Relaxed structures: Pm-3m SrTiO3(100) on F-43m InP(100)

5 cells of SrTiO3(100) on 4 of InP(100), with [02-1] along [01-1]; the film is strained by −4.6% and −4.6% in the plane and +7.1% along its normal. The learned potential PET-MAD placed the film on the substrate, for up to three pairs of terminations. DFT then relaxed up to 6 Å on each side of the interface, with the rest of the substrate held and the rest of the film rigid, and the same atoms of each slab alone.

The strained slab of Pm-3m SrTiO3(100) alone (75 O, 25 Sr and 25 Ti atoms), relaxed in r2SCAN+rVV10:
125
Lattice="0 8.3241 0 -8.3241 0 0 0 0 32" pbc="T T F"
O -4.847 0.07 6.636
O -1.518 1.736 6.636
O -6.512 3.401 6.636
O -3.182 5.065 6.636
O -8.177 6.73 6.636
Sr -7.344 0.904 6.744
Sr -4.014 2.568 6.744
Sr -0.685 4.233 6.744
Sr -5.68 5.898 6.743
Sr -2.349 7.563 6.744
Ti -4.847 0.071 8.531
Ti -1.517 1.736 8.531
Ti -6.512 3.401 8.531
Ti -3.182 5.065 8.531
Ti -8.177 6.73 8.531
O -0.685 0.071 8.703
O -3.182 0.903 8.705
O -5.68 1.736 8.703
O -8.177 2.568 8.705
O -2.35 3.401 8.703
O -4.847 4.233 8.705
O -7.344 5.065 8.703
O -1.517 5.898 8.705
O -4.015 6.73 8.703
O -6.512 7.563 8.705
Sr -7.343 0.903 10.629
Sr -4.014 2.568 10.629
Sr -0.684 4.233 10.629
Sr -5.679 5.898 10.629
Sr -2.349 7.562 10.629
O -4.848 0.071 10.758
O -1.518 1.736 10.758
O -6.512 3.401 10.758
O -3.183 5.066 10.758
O -8.177 6.73 10.758
Ti -4.846 0.071 12.613
Ti -1.517 1.736 12.613
Ti -6.511 3.401 12.613
Ti -3.182 5.066 12.613
Ti -8.176 6.731 12.613
O -0.691 0.07 12.89
O -3.186 0.905 12.895
O -5.686 1.735 12.89
O -8.181 2.57 12.895
O -2.356 3.399 12.89
O -4.851 4.234 12.895
O -7.351 5.064 12.89
O -1.521 5.899 12.895
O -4.021 6.729 12.89
O -6.516 7.564 12.895
Sr -7.345 0.904 14.717
Sr -4.015 2.569 14.717
Sr -0.685 4.234 14.717
Sr -5.68 5.899 14.717
Sr -2.35 7.564 14.717
O -4.85 0.07 14.973
O -1.52 1.735 14.973
O -6.515 3.399 14.973
O -3.185 5.064 14.973
O -8.18 6.729 14.973
Ti -4.846 0.071 16.792
Ti -1.517 1.736 16.792
Ti -6.511 3.401 16.792
Ti -3.182 5.066 16.792
Ti -8.176 6.731 16.792
O -0.691 0.07 17.069
O -3.186 0.905 17.074
O -5.686 1.735 17.069
O -8.181 2.57 17.074
O -2.356 3.399 17.069
O -4.851 4.234 17.074
O -7.351 5.064 17.069
O -1.521 5.899 17.074
O -4.021 6.729 17.069
O -6.516 7.564 17.074
Sr -7.345 0.904 18.896
Sr -4.015 2.569 18.896
Sr -0.685 4.234 18.896
Sr -5.68 5.899 18.896
Sr -2.35 7.564 18.896
O -4.85 0.07 19.152
O -1.52 1.735 19.152
O -6.515 3.399 19.152
O -3.185 5.064 19.152
O -8.18 6.729 19.152
Ti -4.851 0.069 21
Ti -1.522 1.734 21
Ti -6.516 3.398 21
Ti -3.186 5.063 21
Ti -8.181 6.728 21
O -0.686 0.071 21.222
O -3.185 0.904 21.225
O -5.681 1.736 21.222
O -8.179 2.568 21.225
O -2.351 3.401 21.222
O -4.85 4.233 21.225
O -7.345 5.066 21.222
O -1.52 5.898 21.225
O -4.016 6.73 21.222
O -6.514 7.563 21.225
Sr -7.345 0.902 23.113
Sr -4.015 2.567 23.113
Sr -0.685 4.231 23.113
Sr -5.68 5.896 23.113
Sr -2.35 7.561 23.113
O -4.848 0.07 23.247
O -1.519 1.734 23.247
O -6.513 3.399 23.247
O -3.184 5.064 23.247
O -8.178 6.729 23.247
Ti -4.85 0.069 25.075
Ti -1.52 1.734 25.075
Ti -6.514 3.398 25.075
Ti -3.185 5.063 25.075
Ti -8.179 6.728 25.075
O -0.687 0.067 25.333
O -3.182 0.898 25.33
O -5.682 1.732 25.333
O -8.176 2.563 25.33
O -2.352 3.397 25.333
O -4.846 4.227 25.33
O -7.346 5.061 25.333
O -1.517 5.892 25.33
O -4.017 6.726 25.333
O -6.511 7.557 25.33

The interface (32 In, 75 O, 32 P, 25 Sr and 25 Ti atoms), relaxed in r2SCAN+rVV10:
189
Lattice="0 8.3241 0 -8.3241 0 0 0 0 60.48" pbc="T T F"
P -4.158 2.026 7.643
P -8.32 6.188 7.643
In -5.768 2.087 9.466
In -2.56 2.091 9.476
In -1.606 6.25 9.466
In -6.722 6.253 9.476
P -6.248 0.008 10.877
P -2.081 0.005 10.874
P -6.243 4.167 10.874
P -2.086 4.17 10.877
In -0.003 0.025 12.372
In -0.002 4.137 12.368
In -4.165 4.187 12.372
In -4.164 8.3 12.368
P -4.162 2.081 13.837
P 0 2.081 13.837
P -4.162 6.243 13.837
P 0 6.243 13.837
In -6.243 2.081 15.308
In -2.081 2.081 15.308
In -6.243 6.243 15.308
In -2.081 6.243 15.308
P -6.243 0 16.78
P -2.081 0 16.78
P -6.243 4.162 16.78
P -2.081 4.162 16.78
In -4.162 0 18.251
In 0 0 18.251
In -4.162 4.162 18.251
In 0 4.162 18.251
P -4.162 2.081 19.723
P 0 2.081 19.723
P -4.162 6.243 19.723
P 0 6.243 19.723
In -6.243 2.081 21.194
In -2.081 2.081 21.194
In -6.243 6.243 21.194
In -2.081 6.243 21.194
P -6.243 0 22.666
P -2.081 0 22.666
P -6.243 4.162 22.666
P -2.081 4.162 22.666
In -4.162 0 24.137
In 0 0 24.137
In -4.162 4.162 24.137
In 0 4.162 24.137
P -4.162 2.081 25.609
P 0 2.081 25.609
P -4.162 6.243 25.609
P 0 6.243 25.609
In -6.241 2.096 27.067
In -2.084 2.104 27.087
In -6.253 6.208 27.079
In -2.067 6.213 27.096
P -6.239 0.005 28.524
P -1.981 0.012 28.568
P -6.402 4.132 28.567
P -2.001 4.142 28.622
In -4.224 4.541 29.72
In -4.114 7.865 29.808
In -8.242 0.192 30.128
In -0.016 4.428 30.379
P -8.133 2.152 31.64
P -4.413 6.17 31.588
Sr -7.323 6.085 33.422
Sr -5.942 2.595 33.945
Sr -2.47 4.413 33.92
O -3.398 1.913 34.119
O -1.41 6.818 34.15
O -6.574 0.051 34.156
Sr -0.822 1.022 34.193
O -8.251 3.893 34.209
O -5.133 4.984 34.204
Sr -4.095 7.672 34.215
Ti -6.626 0.156 35.995
O -7.441 1.89 35.977
Ti -3.318 1.897 35.974
Ti -8.27 3.625 35.995
Ti -5.008 5.138 36.008
O -3.272 5.981 35.98
Ti -1.567 6.816 35.981
O -2.482 0.177 36.119
O -1.611 2.693 36.1
O -4.968 1.032 36.23
O -5.732 6.853 36.277
O -8.296 7.743 36.349
O -4.107 3.526 36.353
O -6.617 4.338 36.473
O -0.813 5.204 36.477
Sr -0.808 1.037 38.123
Sr -5.785 2.679 38.15
Sr -4.113 7.695 38.12
Sr -2.463 4.354 38.155
Sr -7.442 6.039 38.167
O -6.621 0.236 38.308
O -3.259 1.838 38.306
O -8.307 3.441 38.328
O -4.897 5.232 38.328
O -1.693 6.889 38.319
Ti -6.619 0.198 40.156
Ti -3.289 1.863 40.156
Ti -8.284 3.528 40.156
Ti -4.954 5.193 40.156
Ti -1.624 6.857 40.156
O -2.464 0.197 40.433
O -4.959 1.032 40.438
O -7.458 1.861 40.433
O -1.629 2.696 40.438
O -4.129 3.526 40.433
O -6.624 4.361 40.438
O -0.799 5.191 40.433
O -3.294 6.026 40.438
O -5.793 6.856 40.433
O -8.288 7.691 40.438
Sr -0.793 1.031 42.26
Sr -5.787 2.696 42.26
Sr -2.458 4.361 42.26
Sr -7.452 6.026 42.26
Sr -4.123 7.69 42.26
O -6.623 0.197 42.516
O -3.293 1.861 42.516
O -8.287 3.526 42.516
O -4.958 5.191 42.516
O -1.628 6.856 42.516
Ti -6.619 0.198 44.336
Ti -3.289 1.863 44.336
Ti -8.284 3.528 44.336
Ti -4.954 5.193 44.336
Ti -1.624 6.857 44.336
O -2.464 0.197 44.613
O -4.959 1.032 44.617
O -7.458 1.861 44.613
O -1.629 2.696 44.617
O -4.129 3.526 44.613
O -6.624 4.361 44.617
O -0.799 5.191 44.613
O -3.294 6.026 44.617
O -5.793 6.856 44.613
O -8.288 7.691 44.617
Sr -0.793 1.031 46.44
Sr -5.787 2.696 46.44
Sr -2.458 4.361 46.44
Sr -7.452 6.026 46.44
Sr -4.123 7.69 46.44
O -6.623 0.197 46.696
O -3.293 1.861 46.696
O -8.287 3.526 46.696
O -4.958 5.191 46.696
O -1.628 6.856 46.696
Ti -6.624 0.196 48.544
Ti -3.294 1.86 48.544
Ti -8.289 3.525 48.544
Ti -4.959 5.19 48.544
Ti -1.629 6.855 48.544
O -2.459 0.198 48.765
O -4.957 1.03 48.768
O -7.453 1.863 48.765
O -1.628 2.695 48.768
O -4.123 3.527 48.765
O -6.622 4.36 48.768
O -0.794 5.192 48.765
O -3.292 6.025 48.768
O -5.788 6.857 48.765
O -8.287 7.69 48.768
Sr -0.793 1.028 50.657
Sr -5.787 2.693 50.657
Sr -2.458 4.358 50.657
Sr -7.452 6.023 50.657
Sr -4.123 7.688 50.657
O -6.621 0.196 50.79
O -3.291 1.861 50.79
O -8.286 3.526 50.79
O -4.956 5.191 50.79
O -1.626 6.856 50.79
Ti -6.622 0.196 52.618
Ti -3.292 1.861 52.618
Ti -8.287 3.525 52.618
Ti -4.957 5.19 52.618
Ti -1.628 6.855 52.618
O -2.46 0.194 52.877
O -4.954 1.025 52.874
O -7.454 1.859 52.877
O -1.624 2.689 52.874
O -4.125 3.523 52.877
O -6.619 4.354 52.874
O -0.795 5.188 52.877
O -3.289 6.019 52.874
O -5.789 6.853 52.877
O -8.284 7.684 52.874

The interface (32 In, 75 O, 32 P, 25 Sr and 25 Ti atoms), relaxed in r2SCAN+rVV10:
189
Lattice="0 8.3241 0 -8.3241 0 0 0 0 56" pbc="T T F"
In -0.001 0.005 6.903
In -4.163 4.167 6.903
P -4.161 1.784 7.108
P 0.001 2.387 7.11
P -8.323 5.946 7.108
P -4.161 6.549 7.11
In -6.242 2.08 8.663
In -2.084 2.08 8.664
In -6.247 6.242 8.664
In -2.08 6.242 8.663
P -6.236 4.16 10.152
P -2.088 4.161 10.151
P -6.25 8.323 10.151
P -2.074 8.322 10.152
In -4.162 0 11.615
In 0 0 11.615
In -4.162 4.162 11.615
In 0 4.162 11.615
P -4.162 2.081 13.086
P 0 2.081 13.086
P -4.162 6.243 13.086
P 0 6.243 13.086
In -6.243 2.081 14.558
In -2.081 2.081 14.558
In -6.243 6.243 14.558
In -2.081 6.243 14.558
P -6.243 0 16.029
P -2.081 0 16.029
P -6.243 4.162 16.029
P -2.081 4.162 16.029
In -4.162 0 17.501
In 0 0 17.501
In -4.162 4.162 17.501
In 0 4.162 17.501
P -4.162 2.081 18.972
P 0 2.081 18.972
P -4.162 6.243 18.972
P 0 6.243 18.972
In -6.243 2.081 20.444
In -2.081 2.081 20.444
In -6.243 6.243 20.444
In -2.081 6.243 20.444
P -6.243 0 21.915
P -2.081 0 21.915
P -6.243 4.162 21.915
P -2.081 4.162 21.915
In -4.162 0 23.387
In 0 0 23.387
In -4.162 4.162 23.387
In 0 4.162 23.387
P -4.219 2.072 24.85
P -0.014 2.104 24.869
P -8.207 6.224 24.861
P -4.226 6.254 24.862
In -2.038 6.326 26.16
In -2.144 2.062 26.297
In -6.268 2.013 26.382
In -6.222 6.198 26.531
P -1.419 0.017 27.711
P -2.683 4.335 27.724
P -6.291 4.015 27.942
P -6.165 0.011 27.963
In -3.71 8.068 28.415
In -0.404 4.104 28.564
O -4.47 6.732 30.038
Ti -3.597 5.024 30.138
O -0.339 2.623 30.223
O -7.927 5.057 30.438
O -3.617 0.847 30.469
Ti -5.439 0.06 30.589
Ti -6.794 3.481 30.582
O -2.071 5.936 30.649
Ti -1.953 1.745 30.677
O -2.863 3.405 30.721
O -6.144 1.76 30.766
Ti -0.347 6.766 30.811
O -1.076 0.12 30.921
O -5.254 4.375 30.922
O -6.956 7.459 30.988
Sr -4.449 2.629 32.548
Sr -1.226 4.255 32.494
Sr -2.821 7.563 32.548
Sr -7.762 0.931 32.645
O -1.958 1.818 32.644
O -7.094 3.449 32.645
O -5.176 0.027 32.659
Sr -6.102 5.887 32.687
O -0.376 6.584 32.714
O -3.613 5.202 32.797
Ti -5.281 0.087 34.578
Ti -1.971 1.761 34.607
Ti -6.984 3.423 34.571
Ti -3.631 5.096 34.601
O -1.142 0.091 34.658
O -3.625 0.925 34.749
O -6.13 1.748 34.656
O -2.798 3.425 34.742
O -5.308 4.231 34.735
Ti -0.323 6.727 34.654
O -6.977 7.594 34.684
O -0.301 2.571 34.79
O -7.785 5.084 34.769
O -4.497 6.745 34.828
O -1.977 5.926 34.867
Sr -7.8 0.923 36.597
Sr -4.47 2.588 36.597
Sr -1.14 4.253 36.597
Sr -6.135 5.918 36.597
Sr -2.805 7.583 36.597
O -5.305 0.089 36.853
O -1.975 1.753 36.853
O -6.97 3.418 36.853
O -3.64 5.083 36.853
O -0.311 6.748 36.853
Ti -5.301 0.09 38.673
Ti -1.971 1.755 38.673
Ti -6.966 3.42 38.673
Ti -3.636 5.085 38.673
Ti -0.307 6.75 38.673
O -1.146 0.089 38.95
O -6.141 1.753 38.95
O -2.811 3.418 38.95
O -7.806 5.083 38.95
O -4.476 6.748 38.95
O -3.641 0.924 38.954
O -0.312 2.589 38.954
O -5.306 4.253 38.954
O -1.976 5.918 38.954
O -6.971 7.583 38.954
Sr -7.8 0.923 40.777
Sr -4.47 2.588 40.777
Sr -1.14 4.253 40.777
Sr -6.135 5.918 40.777
Sr -2.805 7.583 40.777
O -5.305 0.089 41.033
O -1.975 1.753 41.033
O -6.97 3.418 41.033
O -3.64 5.083 41.033
O -0.311 6.748 41.033
Ti -5.301 0.09 42.852
Ti -1.971 1.755 42.852
Ti -6.966 3.42 42.852
Ti -3.636 5.085 42.852
Ti -0.307 6.75 42.852
O -1.146 0.089 43.129
O -3.641 0.924 43.134
O -6.141 1.753 43.129
O -0.312 2.589 43.134
O -2.811 3.418 43.129
O -5.306 4.253 43.134
O -7.806 5.083 43.129
O -1.976 5.918 43.134
O -4.476 6.748 43.129
O -6.971 7.583 43.134
Sr -7.797 0.922 45.018
Sr -4.468 2.587 45.018
Sr -1.138 4.252 45.018
Sr -6.132 5.917 45.018
Sr -2.803 7.582 45.018
O -5.305 0.09 45.111
O -1.975 1.755 45.111
O -6.97 3.42 45.111
O -3.64 5.084 45.111
O -0.31 6.749 45.111
Ti -5.301 0.089 47.062
O -1.145 0.087 47.121
O -3.64 0.92 47.121
O -6.139 1.752 47.121
Ti -1.972 1.754 47.062
O -0.31 2.585 47.121
Ti -6.966 3.418 47.062
O -2.81 3.417 47.121
O -5.304 4.25 47.121
O -7.804 5.081 47.121
Ti -3.637 5.083 47.062
O -1.975 5.915 47.121
O -4.474 6.746 47.121
Ti -0.307 6.748 47.062
O -6.969 7.58 47.121
Sr -7.797 0.922 48.972
Sr -4.468 2.587 48.972
Sr -1.138 4.251 48.972
Sr -6.132 5.916 48.972
Sr -2.803 7.581 48.972
O -5.305 0.087 49.147
O -1.975 1.752 49.147
O -6.97 3.417 49.147
O -3.64 5.082 49.147
O -0.31 6.747 49.147

The strained slab of Pm-3m SrTiO3(100) alone (75 O, 25 Sr and 25 Ti atoms), relaxed in r2SCAN+rVV10:
125
Lattice="0 8.3241 0 -8.3241 0 0 0 0 32" pbc="T T F"
O -1.142 0.095 6.849
O -3.64 0.928 6.756
O -6.137 1.76 6.849
O -0.31 2.592 6.758
O -5.304 4.257 6.758
O -7.801 5.09 6.847
O -1.975 5.922 6.757
O -4.472 6.755 6.848
O -6.969 7.587 6.76
Ti -5.304 0.095 6.896
Ti -1.975 1.76 6.896
Ti -6.97 3.425 6.896
O -2.807 3.425 6.85
Ti -3.64 5.09 6.896
Ti -0.31 6.754 6.896
Sr -7.802 0.927 8.687
Sr -4.472 2.593 8.687
Sr -1.143 4.257 8.687
Sr -6.137 5.922 8.687
Sr -2.807 7.587 8.687
O -5.303 0.096 8.816
O -1.975 1.759 8.816
O -6.97 3.425 8.816
O -3.64 5.09 8.816
O -0.311 6.753 8.816
Ti -5.305 0.095 10.776
Ti -1.975 1.76 10.776
Ti -6.97 3.425 10.776
Ti -3.64 5.09 10.776
Ti -0.31 6.754 10.776
O -1.143 0.095 10.871
O -3.64 0.928 10.869
O -6.137 1.76 10.871
O -0.311 2.592 10.869
O -2.808 3.425 10.871
O -5.305 4.257 10.869
O -7.802 5.09 10.872
O -1.975 5.922 10.869
O -4.472 6.755 10.872
O -6.97 7.587 10.868
Sr -7.801 0.928 12.71
Sr -4.471 2.593 12.71
Sr -1.142 4.258 12.71
Sr -6.136 5.923 12.71
Sr -2.807 7.588 12.71
O -5.307 0.094 12.966
O -1.977 1.759 12.966
O -6.971 3.423 12.966
O -3.642 5.088 12.966
O -0.312 6.753 12.966
Ti -5.303 0.095 14.786
Ti -1.973 1.76 14.786
Ti -6.968 3.425 14.786
Ti -3.638 5.09 14.786
Ti -0.308 6.755 14.786
O -1.148 0.094 15.063
O -3.643 0.929 15.067
O -6.142 1.759 15.063
O -0.313 2.594 15.067
O -2.813 3.423 15.063
O -5.308 4.258 15.067
O -7.807 5.088 15.063
O -1.978 5.923 15.067
O -4.478 6.753 15.063
O -6.972 7.588 15.067
Sr -7.801 0.928 16.89
Sr -4.471 2.593 16.89
Sr -1.142 4.258 16.89
Sr -6.136 5.923 16.89
Sr -2.807 7.588 16.89
O -5.307 0.094 17.145
O -1.977 1.759 17.145
O -6.971 3.423 17.145
O -3.642 5.088 17.145
O -0.312 6.753 17.145
Ti -5.303 0.095 18.965
Ti -1.973 1.76 18.965
Ti -6.968 3.425 18.965
Ti -3.638 5.09 18.965
Ti -0.308 6.755 18.965
O -1.148 0.094 19.242
O -3.643 0.929 19.246
O -6.142 1.759 19.242
O -0.313 2.594 19.246
O -2.813 3.423 19.242
O -5.308 4.258 19.246
O -7.807 5.088 19.242
O -1.978 5.923 19.246
O -4.478 6.753 19.242
O -6.972 7.588 19.246
Sr -7.799 0.927 21.131
Sr -4.469 2.592 21.131
Sr -1.14 4.257 21.131
Sr -6.134 5.922 21.131
Sr -2.804 7.587 21.131
O -5.306 0.095 21.224
O -1.977 1.76 21.224
O -6.971 3.425 21.224
O -3.642 5.09 21.224
O -0.312 6.754 21.224
Ti -5.303 0.094 23.175
O -1.147 0.092 23.233
O -3.641 0.925 23.234
O -6.141 1.757 23.233
Ti -1.974 1.759 23.175
O -0.312 2.59 23.234
Ti -6.968 3.424 23.175
O -2.811 3.422 23.233
O -5.306 4.255 23.234
O -7.806 5.086 23.233
Ti -3.638 5.088 23.175
O -1.976 5.92 23.234
O -4.476 6.751 23.233
Ti -0.309 6.753 23.175
O -6.971 7.585 23.234
Sr -7.799 0.927 25.085
Sr -4.469 2.592 25.085
Sr -1.14 4.256 25.085
Sr -6.134 5.921 25.085
Sr -2.804 7.586 25.085
O -5.307 0.093 25.259
O -1.977 1.757 25.259
O -6.971 3.422 25.259
O -3.642 5.087 25.259
O -0.312 6.752 25.259
